Relaxed structures from a DFT study of the Al vacancy at the threading edge (a-type) dislocation in AlN (P63mc)

They can include metastable forms and reference structures, such as a clean host or a free molecule. Learned potentials proposed many of the starting structures, and made any amorphous part.

The defect in the dipole's cell (Al339N340, charge -3), relaxed in r2SCAN:
679
Lattice="26.4386 0 -0.0002 1.6211 26.9622 -0.0001 0 0 9.9566" pbc="T T T"
Al 20.938 19.047 0.006
Al 23.449 19.024 0.009
Al 20.377 21.89 0.013
Al 23.946 21.863 0.008
N 8.98 9.051 1.825
N 22.189 16.231 1.85
N 7.456 16.97 1.85
N 10.494 16.971 1.85
N 18.923 0.214 1.902
N 22.185 0.187 1.902
N 15.632 0.35 1.903
N 25.472 0.271 1.901
N 2.355 0.431 1.9
N 12.311 0.547 1.902
N 5.692 0.589 1.899
N 9.001 0.65 1.901
N 20.569 2.839 1.901
N 0.633 2.947 1.902
N 17.328 2.91 1.902
N 23.805 2.852 1.901
N 3.953 3.103 1.903
N 14.042 3.064 1.903
N 7.323 3.299 1.905
N 10.684 3.278 1.905
N 19.008 5.527 1.9
N 22.188 5.494 1.899
N 25.377 5.537 1.9
N 15.807 5.637 1.904
N 2.163 5.655 1.904
N 12.533 5.838 1.91
N 5.46 5.866 1.911
N 8.989 6.235 1.936
N 20.659 8.194 1.892
N 23.724 8.195 1.892
N 17.615 8.287 1.891
N 26.776 8.29 1.891
N 3.332 8.473 1.885
N 14.626 8.46 1.886
N 11.751 8.729 1.861
N 6.203 8.755 1.86
N 22.191 10.887 1.884
N 19.21 10.956 1.884
N 25.174 10.953 1.884
N 1.678 11.14 1.883
N 16.271 11.14 1.883
N 4.581 11.378 1.873
N 13.369 11.366 1.873
N 7.482 11.614 1.855
N 10.477 11.608 1.855
N 20.716 13.608 1.874
N 23.664 13.603 1.874
N 17.808 13.816 1.881
N 26.575 13.806 1.88
N 3.046 14.04 1.875
N 14.9 14.04 1.875
N 5.976 14.229 1.864
N 11.976 14.227 1.864
N 8.978 14.298 1.854
N 19.334 16.473 1.874
N 25.047 16.452 1.872
N 1.503 16.705 1.878
N 16.438 16.718 1.879
N 4.451 16.888 1.862
N 13.494 16.894 1.862
N 20.907 19.131 1.861
N 23.477 19.116 1.86
N 18.083 19.375 1.878
N 26.289 19.352 1.877
N 2.817 19.525 1.878
N 15.12 19.545 1.878
N 5.868 19.636 1.858
N 12.077 19.648 1.858
N 23.926 21.837 1.906
N 20.406 21.858 1.906
N 17.046 22.092 1.896
N 27.306 22.052 1.896
N 4.136 22.216 1.881
N 7.357 22.322 1.87
N 10.593 22.336 1.87
N 13.798 22.252 1.882
N 22.169 24.478 1.904
N 25.487 24.547 1.903
N 18.853 24.593 1.903
N 2.384 24.724 1.896
N 15.53 24.796 1.897
N 5.685 24.887 1.894
N 12.253 24.942 1.895
N 8.976 24.959 1.883
N 8.974 19.684 2.132
Al 8.976 16.102 2.442
Al 7.467 18.785 2.418
Al 10.483 18.788 2.418
Al 22.187 20.662 2.375
Al 5.806 21.406 2.442
Al 8.977 21.438 2.421
Al 12.14 21.419 2.442
Al 18.934 2.016 2.48
Al 22.189 1.988 2.48
Al 15.654 2.149 2.48
Al 25.458 2.064 2.481
Al 2.326 2.214 2.481
Al 12.33 2.346 2.48
Al 5.668 2.381 2.479
Al 8.998 2.454 2.478
Al 20.589 4.634 2.484
Al 23.792 4.646 2.484
Al 0.578 4.736 2.485
Al 17.381 4.706 2.484
Al 3.854 4.888 2.486
Al 14.131 4.856 2.485
Al 7.222 5.089 2.503
Al 10.786 5.067 2.506
Al 19.104 7.323 2.488
Al 22.191 7.288 2.488
Al 25.283 7.331 2.489
Al 1.909 7.447 2.489
Al 16.049 7.433 2.489
Al 4.902 7.632 2.49
Al 13.06 7.612 2.489
Al 7.716 7.939 2.499
Al 10.228 7.915 2.494
Al 20.68 9.985 2.488
Al 23.702 9.986 2.488
Al 17.681 10.085 2.486
Al 26.706 10.087 2.487
Al 3.217 10.277 2.482
Al 14.736 10.267 2.482
Al 6.114 10.538 2.475
Al 11.837 10.518 2.474
Al 8.978 10.759 2.471
Al 19.205 12.743 2.485
Al 22.189 12.666 2.485
Al 25.176 12.738 2.484
Al 1.669 12.944 2.479
Al 16.278 12.947 2.479
Al 4.58 13.178 2.474
Al 13.369 13.17 2.473
Al 7.498 13.382 2.468
Al 10.455 13.377 2.467
Al 20.7 15.374 2.481
Al 23.675 15.367 2.481
Al 17.805 15.616 2.479
Al 26.576 15.602 2.479
Al 3.05 15.845 2.47
Al 14.895 15.849 2.47
Al 5.995 16.029 2.453
Al 11.954 16.028 2.453
Al 22.187 17.963 2.46
Al 24.959 18.237 2.473
Al 19.418 18.262 2.473
Al 1.404 18.502 2.477
Al 16.531 18.518 2.477
Al 4.403 18.683 2.454
Al 13.539 18.691 2.454
Al 18.624 21.114 2.452
Al 25.722 21.083 2.451
Al 2.579 21.293 2.462
Al 15.346 21.317 2.462
Al 23.843 23.635 2.465
Al 20.488 23.656 2.465
Al 27.21 23.83 2.47
Al 17.133 23.877 2.47
Al 4.089 23.988 2.468
Al 13.841 24.03 2.467
Al 7.355 24.081 2.455
Al 10.599 24.097 2.455
Al 22.17 26.293 2.474
Al 25.468 26.349 2.475
Al 18.871 26.399 2.475
Al 2.356 26.507 2.476
Al 15.549 26.589 2.475
Al 5.679 26.663 2.476
Al 8.977 26.739 2.469
Al 12.253 26.725 2.475
N 7.687 7.838 4.35
N 10.261 7.823 4.349
N 8.977 10.719 4.33
N 7.501 13.346 4.344
N 10.451 13.341 4.344
N 5.98 15.991 4.341
N 11.968 15.989 4.341
N 8.975 16.061 4.328
N 22.186 17.903 4.317
N 7.396 18.74 4.35
N 10.554 18.741 4.35
N 18.935 2.038 4.391
N 22.188 2.01 4.391
N 25.456 2.093 4.39
N 15.656 2.176 4.392
N 2.324 2.25 4.391
N 5.669 2.421 4.395
N 12.328 2.379 4.396
N 8.999 2.491 4.395
N 20.592 4.647 4.388
N 17.388 4.719 4.389
N 23.79 4.661 4.388
N 0.572 4.755 4.389
N 3.845 4.912 4.393
N 14.138 4.875 4.393
N 7.233 5.123 4.4
N 10.772 5.102 4.398
N 19.11 7.319 4.38
N 22.191 7.288 4.381
N 25.276 7.33 4.38
N 1.892 7.438 4.377
N 16.066 7.42 4.377
N 4.868 7.605 4.369
N 13.093 7.583 4.369
N 20.679 9.973 4.376
N 23.703 9.974 4.376
N 17.679 10.065 4.374
N 26.708 10.069 4.374
N 14.736 10.239 4.371
N 3.217 10.251 4.371
N 6.116 10.499 4.356
N 11.836 10.48 4.357
N 22.188 12.648 4.369
N 19.196 12.718 4.369
N 25.184 12.715 4.369
N 1.676 12.915 4.369
N 16.272 12.916 4.369
N 4.585 13.143 4.361
N 13.364 13.135 4.362
N 20.691 15.342 4.356
N 23.682 15.335 4.356
N 17.802 15.586 4.367
N 26.579 15.573 4.366
N 3.043 15.815 4.363
N 14.901 15.817 4.364
N 19.42 18.225 4.352
N 24.958 18.198 4.351
N 1.383 18.482 4.369
N 16.553 18.496 4.37
N 4.368 18.666 4.351
N 13.574 18.671 4.351
N 22.183 20.717 4.423
N 18.648 21.12 4.395
N 25.693 21.091 4.396
N 2.548 21.308 4.381
N 15.377 21.328 4.38
N 5.773 21.435 4.351
N 12.173 21.444 4.351
N 8.978 21.535 4.364
N 20.49 23.686 4.392
N 23.84 23.663 4.392
N 17.141 23.905 4.387
N 27.2 23.862 4.386
N 4.076 24.027 4.38
N 7.348 24.138 4.367
N 13.853 24.063 4.38
N 10.608 24.151 4.366
N 22.17 26.317 4.393
N 18.872 26.427 4.392
N 25.466 26.379 4.391
N 2.352 26.546 4.388
N 15.551 26.623 4.39
N 5.677 26.709 4.388
N 8.978 26.786 4.385
N 12.255 26.765 4.388
Al 8.975 19.679 4.834
Al 12.538 5.846 4.945
Al 5.449 5.874 4.945
Al 8.978 6.298 4.868
Al 8.979 8.998 4.946
Al 8.977 14.311 4.949
Al 7.467 16.984 4.942
Al 10.483 16.985 4.942
Al 5.889 19.628 4.948
Al 12.057 19.637 4.948
Al 7.379 22.316 4.948
Al 10.572 22.328 4.948
Al 18.917 0.231 4.966
Al 22.189 0.204 4.967
Al 25.485 0.291 4.966
Al 2.37 0.448 4.966
Al 15.618 0.368 4.965
Al 5.699 0.6 4.963
Al 12.296 0.559 4.964
Al 8.995 0.657 4.961
Al 17.324 2.926 4.968
Al 20.569 2.853 4.969
Al 23.809 2.868 4.969
Al 0.64 2.965 4.967
Al 3.958 3.123 4.964
Al 14.034 3.082 4.964
Al 7.323 3.317 4.957
Al 10.678 3.299 4.957
Al 19.011 5.535 4.969
Al 22.19 5.502 4.97
Al 25.377 5.547 4.969
Al 15.812 5.645 4.964
Al 2.158 5.665 4.963
Al 20.658 8.193 4.974
Al 23.725 8.194 4.974
Al 17.614 8.281 4.973
Al 26.777 8.286 4.973
Al 14.629 8.449 4.97
Al 3.329 8.462 4.97
Al 6.209 8.725 4.96
Al 11.746 8.701 4.959
Al 19.199 10.946 4.975
Al 22.19 10.88 4.977
Al 25.185 10.943 4.975
Al 1.694 11.128 4.97
Al 16.255 11.127 4.97
Al 4.599 11.366 4.965
Al 13.351 11.354 4.964
Al 7.495 11.601 4.959
Al 10.462 11.594 4.958
Al 20.706 13.593 4.976
Al 23.673 13.587 4.976
Al 17.787 13.8 4.97
Al 26.596 13.791 4.97
Al 3.072 14.028 4.965
Al 14.874 14.028 4.964
Al 5.999 14.234 4.957
Al 11.952 14.23 4.957
Al 22.188 16.205 4.97
Al 19.323 16.447 4.97
Al 25.057 16.427 4.97
Al 1.522 16.688 4.968
Al 16.418 16.7 4.968
Al 4.478 16.885 4.959
Al 13.467 16.889 4.959
Al 20.937 19.046 4.984
Al 23.45 19.024 4.987
Al 18.102 19.348 4.976
Al 26.268 19.325 4.976
Al 2.826 19.511 4.967
Al 15.109 19.528 4.966
Al 20.375 21.889 4.992
Al 23.947 21.863 4.987
Al 17.03 22.104 4.967
Al 27.319 22.067 4.967
Al 4.161 22.22 4.957
Al 13.773 22.251 4.956
Al 22.169 24.495 4.966
Al 18.837 24.612 4.966
Al 25.5 24.567 4.966
Al 2.403 24.741 4.964
Al 15.509 24.808 4.963
Al 5.711 24.891 4.962
Al 12.228 24.94 4.96
Al 8.978 24.957 4.959
N 11.751 8.73 6.839
N 6.203 8.756 6.838
N 8.98 9.052 6.803
N 7.481 11.616 6.833
N 10.477 11.61 6.833
N 5.977 14.239 6.839
N 11.974 14.237 6.839
N 8.978 14.298 6.831
N 22.189 16.231 6.828
N 4.459 16.892 6.847
N 13.487 16.898 6.848
N 7.467 16.966 6.81
N 10.483 16.968 6.81
N 20.906 19.131 6.838
N 23.478 19.115 6.838
N 5.871 19.647 6.819
N 8.975 19.682 6.772
N 12.074 19.659 6.82
N 7.345 22.312 6.831
N 10.605 22.327 6.83
N 18.923 0.213 6.88
N 22.185 0.187 6.88
N 15.632 0.349 6.88
N 25.473 0.27 6.879
N 2.357 0.428 6.877
N 12.31 0.545 6.88
N 5.693 0.587 6.878
N 9 0.649 6.88
N 20.569 2.839 6.879
N 0.634 2.946 6.88
N 17.328 2.91 6.88
N 23.805 2.852 6.879
N 3.954 3.103 6.881
N 14.041 3.063 6.881
N 7.323 3.299 6.884
N 10.683 3.278 6.883
N 19.008 5.527 6.878
N 22.188 5.494 6.877
N 25.377 5.537 6.879
N 15.807 5.637 6.882
N 2.164 5.655 6.883
N 12.532 5.838 6.888
N 5.46 5.866 6.89
N 8.989 6.236 6.914
N 20.659 8.194 6.87
N 23.724 8.195 6.87
N 17.614 8.287 6.869
N 26.776 8.29 6.869
N 3.332 8.474 6.864
N 14.626 8.461 6.864
N 22.191 10.887 6.862
N 19.21 10.956 6.862
N 25.175 10.953 6.862
N 1.679 11.141 6.861
N 16.271 11.141 6.861
N 4.582 11.38 6.851
N 13.369 11.369 6.851
N 20.716 13.608 6.852
N 23.664 13.603 6.852
N 17.808 13.817 6.859
N 26.576 13.806 6.858
N 3.047 14.041 6.854
N 14.899 14.042 6.854
N 19.332 16.472 6.852
N 25.048 16.452 6.851
N 1.506 16.704 6.856
N 16.435 16.717 6.857
N 18.079 19.375 6.856
N 26.293 19.351 6.855
N 2.827 19.522 6.852
N 15.109 19.541 6.852
N 23.926 21.836 6.884
N 20.406 21.857 6.884
N 17.045 22.091 6.874
N 27.306 22.05 6.873
N 4.135 22.216 6.859
N 13.799 22.253 6.859
N 22.169 24.478 6.882
N 25.487 24.547 6.881
N 18.853 24.593 6.881
N 2.385 24.723 6.873
N 15.529 24.796 6.874
N 5.693 24.881 6.867
N 12.246 24.935 6.868
N 8.976 24.952 6.87
Al 8.977 10.761 7.449
Al 7.496 13.384 7.447
Al 10.457 13.38 7.446
Al 8.975 16.1 7.436
Al 22.187 17.963 7.439
Al 22.187 20.662 7.353
Al 18.623 21.113 7.43
Al 25.723 21.082 7.429
Al 2.58 21.29 7.44
Al 15.345 21.314 7.44
Al 5.802 21.407 7.436
Al 12.143 21.42 7.436
Al 23.844 23.635 7.443
Al 20.488 23.656 7.443
Al 27.211 23.83 7.448
Al 17.132 23.876 7.447
Al 4.091 23.988 7.446
Al 13.839 24.03 7.446
Al 18.934 2.016 7.458
Al 22.189 1.988 7.458
Al 15.654 2.149 7.458
Al 25.459 2.064 7.459
Al 2.327 2.212 7.459
Al 12.329 2.344 7.458
Al 5.668 2.38 7.459
Al 8.998 2.453 7.458
Al 20.589 4.634 7.462
Al 23.792 4.646 7.463
Al 0.579 4.735 7.463
Al 17.381 4.706 7.462
Al 3.854 4.888 7.465
Al 14.13 4.856 7.463
Al 7.222 5.089 7.482
Al 10.786 5.066 7.485
Al 19.104 7.323 7.467
Al 22.191 7.288 7.466
Al 25.283 7.331 7.467
Al 1.91 7.447 7.468
Al 16.049 7.433 7.467
Al 4.902 7.633 7.468
Al 13.06 7.612 7.467
Al 7.717 7.939 7.477
Al 10.228 7.916 7.472
Al 20.68 9.986 7.466
Al 23.703 9.986 7.466
Al 17.681 10.085 7.465
Al 26.706 10.087 7.465
Al 3.218 10.278 7.46
Al 14.735 10.269 7.46
Al 6.114 10.539 7.453
Al 11.837 10.519 7.452
Al 19.204 12.743 7.463
Al 22.189 12.667 7.463
Al 25.177 12.739 7.463
Al 1.67 12.945 7.459
Al 16.277 12.947 7.458
Al 4.583 13.182 7.451
Al 13.366 13.174 7.451
Al 20.699 15.375 7.46
Al 23.676 15.367 7.46
Al 17.803 15.616 7.458
Al 26.578 15.602 7.458
Al 3.054 15.847 7.454
Al 14.891 15.851 7.454
Al 6.006 16.04 7.456
Al 11.943 16.039 7.456
Al 24.961 18.237 7.451
Al 19.416 18.263 7.451
Al 1.41 18.503 7.456
Al 16.525 18.519 7.456
Al 4.419 18.689 7.46
Al 13.523 18.696 7.461
Al 7.466 18.784 7.463
Al 10.483 18.786 7.463
Al 8.977 21.438 7.468
Al 7.359 24.063 7.463
Al 10.595 24.079 7.462
Al 22.17 26.293 7.452
Al 25.468 26.349 7.453
Al 18.871 26.398 7.453
Al 2.357 26.506 7.454
Al 15.548 26.589 7.453
Al 5.681 26.657 7.454
Al 8.977 26.735 7.455
Al 12.251 26.719 7.453
N 7.265 18.658 9.247
N 10.684 18.66 9.248
N 4.868 7.604 9.347
N 13.094 7.582 9.347
N 7.687 7.836 9.328
N 10.261 7.821 9.327
N 3.216 10.248 9.348
N 14.737 10.238 9.349
N 6.115 10.495 9.334
N 11.837 10.477 9.335
N 8.977 10.713 9.307
N 22.188 12.648 9.347
N 19.196 12.718 9.347
N 25.184 12.715 9.347
N 1.676 12.915 9.348
N 16.272 12.917 9.348
N 4.582 13.135 9.338
N 13.367 13.127 9.339
N 7.502 13.336 9.322
N 10.45 13.331 9.322
N 20.691 15.342 9.335
N 23.682 15.335 9.334
N 17.802 15.587 9.345
N 26.579 15.574 9.344
N 3.043 15.816 9.342
N 14.901 15.819 9.343
N 5.978 15.961 9.334
N 8.975 16.048 9.316
N 11.969 15.959 9.334
N 22.186 17.903 9.296
N 19.424 18.225 9.33
N 24.954 18.198 9.328
N 1.371 18.484 9.347
N 16.565 18.499 9.348
N 4.335 18.679 9.346
N 13.608 18.684 9.346
N 5.765 21.44 9.341
N 12.181 21.45 9.34
N 8.979 21.742 9.253
N 18.935 2.039 9.369
N 22.188 2.011 9.369
N 25.455 2.094 9.368
N 15.657 2.177 9.37
N 2.32 2.254 9.369
N 5.669 2.42 9.374
N 12.331 2.382 9.373
N 8.999 2.49 9.374
N 20.592 4.648 9.366
N 17.388 4.719 9.367
N 23.79 4.662 9.366
N 0.571 4.756 9.367
N 3.845 4.912 9.371
N 14.139 4.876 9.371
N 7.232 5.122 9.378
N 10.772 5.102 9.377
N 19.11 7.32 9.359
N 22.191 7.288 9.359
N 25.276 7.33 9.358
N 1.892 7.437 9.355
N 16.067 7.42 9.355
N 20.679 9.973 9.354
N 23.703 9.975 9.354
N 17.68 10.065 9.352
N 26.707 10.069 9.352
N 22.183 20.717 9.401
N 18.652 21.121 9.373
N 25.69 21.092 9.374
N 2.54 21.313 9.359
N 15.385 21.333 9.358
N 20.491 23.686 9.37
N 23.839 23.664 9.37
N 17.145 23.907 9.365
N 27.196 23.864 9.364
N 4.067 24.031 9.358
N 13.863 24.067 9.358
N 7.314 24.165 9.361
N 10.641 24.177 9.36
N 22.17 26.318 9.371
N 18.873 26.428 9.37
N 25.465 26.38 9.369
N 2.349 26.548 9.367
N 15.554 26.626 9.368
N 5.667 26.719 9.366
N 8.978 26.784 9.365
N 12.264 26.775 9.366
Al 8.979 6.296 9.845
Al 18.918 0.232 9.945
Al 22.189 0.205 9.945
Al 25.483 0.292 9.944
Al 15.62 0.369 9.943
Al 2.366 0.453 9.944
Al 5.699 0.595 9.939
Al 12.3 0.564 9.941
Al 8.996 0.653 9.937
Al 17.324 2.926 9.946
Al 20.569 2.854 9.947
Al 23.809 2.869 9.947
Al 0.639 2.967 9.946
Al 3.957 3.122 9.942
Al 14.035 3.084 9.942
Al 7.323 3.315 9.935
Al 10.678 3.298 9.935
Al 19.011 5.535 9.947
Al 22.189 5.503 9.949
Al 25.376 5.548 9.947
Al 15.813 5.645 9.942
Al 2.157 5.665 9.941
Al 12.538 5.845 9.923
Al 5.449 5.873 9.923
Al 14.629 8.448 9.948
Al 3.329 8.461 9.948
Al 6.209 8.723 9.938
Al 11.746 8.699 9.937
Al 8.979 8.995 9.924
Al 1.694 11.129 9.948
Al 16.255 11.127 9.948
Al 4.598 11.362 9.942
Al 13.352 11.351 9.942
Al 7.496 11.595 9.937
Al 10.461 11.588 9.936
Al 17.787 13.801 9.948
Al 26.597 13.792 9.948
Al 3.074 14.03 9.941
Al 14.872 14.03 9.94
Al 5.998 14.22 9.936
Al 11.952 14.217 9.936
Al 8.977 14.307 9.926
Al 22.188 16.205 9.948
Al 19.323 16.448 9.947
Al 25.057 16.428 9.948
Al 1.524 16.691 9.945
Al 16.416 16.703 9.944
Al 4.49 16.893 9.925
Al 13.454 16.898 9.925
Al 7.475 17.019 9.906
Al 10.474 17.02 9.906
Al 2.811 19.517 9.947
Al 15.124 19.535 9.947
Al 5.924 19.617 9.912
Al 12.02 19.626 9.912
Al 17.034 22.106 9.945
Al 27.316 22.069 9.945
Al 4.16 22.22 9.933
Al 7.407 22.296 9.913
Al 10.546 22.31 9.913
Al 13.775 22.252 9.932
Al 22.169 24.495 9.945
Al 18.839 24.613 9.944
Al 25.498 24.568 9.944
Al 2.399 24.742 9.942
Al 15.513 24.81 9.941
Al 5.697 24.901 9.941
Al 8.978 24.936 9.922
Al 12.243 24.95 9.94
Al 20.658 8.193 9.952
Al 23.725 8.195 9.952
Al 17.614 8.282 9.951
Al 26.777 8.287 9.951
Al 19.199 10.946 9.953
Al 22.19 10.88 9.955
Al 25.185 10.944 9.953
Al 20.706 13.593 9.954
Al 23.673 13.588 9.954
Al 18.109 19.349 9.954
Al 26.262 19.326 9.954
